Relaxed point defects in Nb3Te3Sb4 (Im-3m)

Each is one defect in a periodic cell, named by the atoms that it adds and removes. Nearby atoms may have rearranged, and its site needn't be the most stable one. Unless it was free, the lattice is the bulk crystal's, which may come from another functional.

One interstitial H atom (HNb12Sb16Te12), relaxed in r2SCAN with the lattice free:
41
Lattice="-9.887 -0.0159 -0.0071 -0.016 -9.948 0.0159 0.0072 -0.016 9.887" pbc="T T T"
Sb -1.596 -8.359 1.541
Nb -4.972 -4.968 1.505
Sb -8.319 -1.616 1.55
Sb -1.572 -1.565 1.517
Sb -8.309 -8.355 1.568
Te -4.97 -9.946 2.432
Te -0.028 -4.976 2.439
Sb -6.56 -6.583 3.294
Sb -3.385 -6.557 3.329
Nb -0.027 -9.944 3.378
Sb -6.556 -3.371 3.367
Sb -3.415 -3.405 3.359
Te -7.445 -9.899 4.886
Te -2.488 -9.946 4.914
Nb -4.954 -8.395 4.898
Te -0.031 -7.469 4.913
Nb -8.381 -5.01 4.897
Nb -1.561 -4.968 4.916
Te -0.022 -2.488 4.906
Nb -4.962 -1.509 4.906
H -6.239 -1.853 6.184
Sb -6.587 -6.678 6.531
Sb -3.349 -6.583 6.504
Sb -3.423 -3.371 6.501
Nb -0.002 -0.013 6.451
Sb -6.697 -3.606 6.641
Te -4.942 -9.899 7.389
Te -0.047 -4.991 7.386
Sb -8.298 -8.343 8.243
Sb -1.623 -8.355 8.254
Nb -4.953 -5.011 8.325
Sb -8.317 -1.639 8.262
Sb -1.605 -1.616 8.263
Nb -6.5 -0.029 9.833
Nb -3.426 -9.96 9.858
Te -4.961 -7.485 9.863
Nb -0.017 -6.538 9.855
Te -7.434 -5.007 9.879
Te -2.487 -4.992 9.859
Nb -0.019 -3.451 9.858
Te -4.954 -2.503 9.853
